Relaxed point defects in Ga8Sr8Li7Mg3Al14N31 (P1)

Each is one defect in a periodic cell, named by the atoms that it adds and removes. Nearby atoms may have rearranged, and its site needn't be the most stable one. Unless it was free, the lattice is the bulk crystal's, which may come from another functional.

One Ga vacancy (Al28Ga15Li14Mg6N62Sr16, net moment 1 μB), relaxed in r2SCAN:
141
Lattice="0.8224 -6.8213 9.7598 11.2307 -14.2439 9.7785 4.5125 1.1828 19.4941" pbc="T T T"
N 1.495 -2.057 3.428
N 2.428 -4.485 5.13
Al 4.978 -6.629 5.932
Al 3.867 -3.826 6.157
N 7.626 -9.999 7.468
N 3.376 -2.731 7.683
N 1.86 -5.512 8.483
Sr 6.366 -7.902 8.626
Al 3.328 -6.701 8.703
Al 2.349 -3.753 8.93
N 4.743 -5.896 9.65
N 2.845 -7.846 10.187
N 2.654 -3.376 10.75
N 7.119 -10.767 10.825
Mg 5.244 -9.968 11.034
Li 4.293 -4.463 11.029
Li 8.803 -11.862 11.088
Al 4.347 -7.098 11.072
Sr 1.352 -5.861 11.106
Ga 7.707 -8.977 11.292
N 5.886 -8.101 11.259
Ga 3.207 -1.609 11.319
N 8.316 -13.526 12.544
N 3.774 -6.145 12.612
N 3.792 -1.45 13.139
N 8.313 -8.867 13.159
Li 10.599 -15.499 13.307
Li 6.099 -8.018 13.267
Ga 9.773 -12.63 13.459
Sr 6.849 -11.289 13.456
Ga 5.252 -5.228 13.485
Sr 2.379 -3.846 13.459
Al 3.775 -9.964 13.573
Al 2.649 -7.117 13.732
N 11.379 -13.602 13.885
N 6.869 -6.243 13.891
N 5.163 -9.228 14.653
N 9.216 -11.317 14.766
N 4.639 -3.919 14.83
N 7.503 -14.38 15.557
N 2.97 -7.01 15.621
Al 11.658 -13.491 15.746
Al 7.265 -6.092 15.714
Sr 7.665 -9.382 15.777
Ga 4.634 -7.851 15.827
Al 10.562 -10.629 15.895
Al 6.04 -3.259 15.913
Sr 11.968 -16.808 15.994
Ga 9.095 -15.375 15.987
Li 8.27 -12.521 16.138
N 6.178 -11.673 16.135
Li 3.705 -5.064 16.156
N 10.598 -14.505 16.916
N 6.073 -7.134 16.969
N 9.936 -9.428 17.207
N 5.419 -2.125 17.261
Mg 6.638 -11.71 18.082
Ga 11.181 -19.061 18.173
N 8.541 -12.425 18.204
N 4.094 -4.891 18.23
Li 10.09 -16.143 18.441
Sr 12.968 -14.76 18.359
Al 10.019 -13.496 18.42
Ga 5.637 -8.678 18.377
Sr 8.756 -7.37 18.403
Al 5.579 -5.938 18.414
Sr 4.146 0.017 18.374
Al 4.605 -3.074 18.626
N 11.772 -17.247 18.703
Mg 9.559 -10.736 18.668
N 11.504 -12.713 19.352
N 6.987 -5.305 19.407
N 5.157 -7.411 19.787
N 9.633 -14.719 19.867
N 4.902 -2.781 20.48
Al 12.056 -16.933 20.571
N 9.429 -10.184 20.581
Mg 7.54 -9.431 20.729
Al 11.078 -13.974 20.807
Sr 8.042 -12.604 20.82
Li 11.069 -11.264 20.847
Al 6.653 -6.526 20.803
Li 6.526 -3.858 20.778
Sr 3.601 -5.205 20.868
N 12.55 -15.125 20.97
N 8.148 -7.539 20.994
Ga 5.526 -1.013 21.024
Ga 9.986 -8.395 21.057
N 11.2 -17.923 21.894
N 6.604 -10.599 21.998
N 10.581 -12.963 22.323
N 6.03 -5.565 22.313
N 10.58 -8.262 22.91
Li 8.319 -7.414 23.038
Li 12.862 -14.87 23.072
Al 10.622 -16.763 23.24
Ga 12.035 -12.043 23.235
Sr 9.082 -10.686 23.231
Ga 7.518 -4.632 23.221
Sr 4.628 -3.247 23.218
Al 6.064 -9.383 23.308
Al 9.434 -13.927 23.469
Al 4.952 -6.525 23.507
N 13.66 -13.006 23.634
N 9.158 -5.602 23.572
N 11.979 -16.095 24.376
N 7.435 -8.677 24.403
N 11.436 -10.725 24.523
N 9.754 -13.823 25.334
N 5.263 -6.422 25.373
Al 13.973 -12.905 25.508
Sr 9.817 -8.687 25.541
Ga 11.388 -14.792 25.729
Al 12.769 -10.035 25.661
Sr 14.282 -16.171 25.757
Ga 6.903 -7.422 25.822
Li 10.56 -11.946 25.893
N 8.329 -11.152 25.948
Li 6.166 -4.612 25.923
N 12.828 -18.563 26.091
N 8.373 -6.412 26.607
N 12.855 -13.9 26.654
Mg 8.908 -11.176 27.83
Ga 13.401 -18.426 27.948
N 10.808 -11.827 27.949
Li 12.378 -15.541 28.198
Al 12.312 -12.89 28.155
Mg 11.82 -10.138 28.415
N 13.981 -16.66 28.498
N 13.766 -12.104 29.098
N 11.869 -14.106 29.605
Al 14.316 -16.335 30.345
Al 13.337 -13.387 30.54
Sr 10.334 -12.004 30.578
N 14.78 -14.544 30.746
N 13.472 -17.353 31.671
N 8.82 -9.984 31.751
Al 12.867 -16.177 33.005
Al 11.697 -13.314 33.2
N 14.225 -15.511 34.148
N 15.052 -17.952 35.839
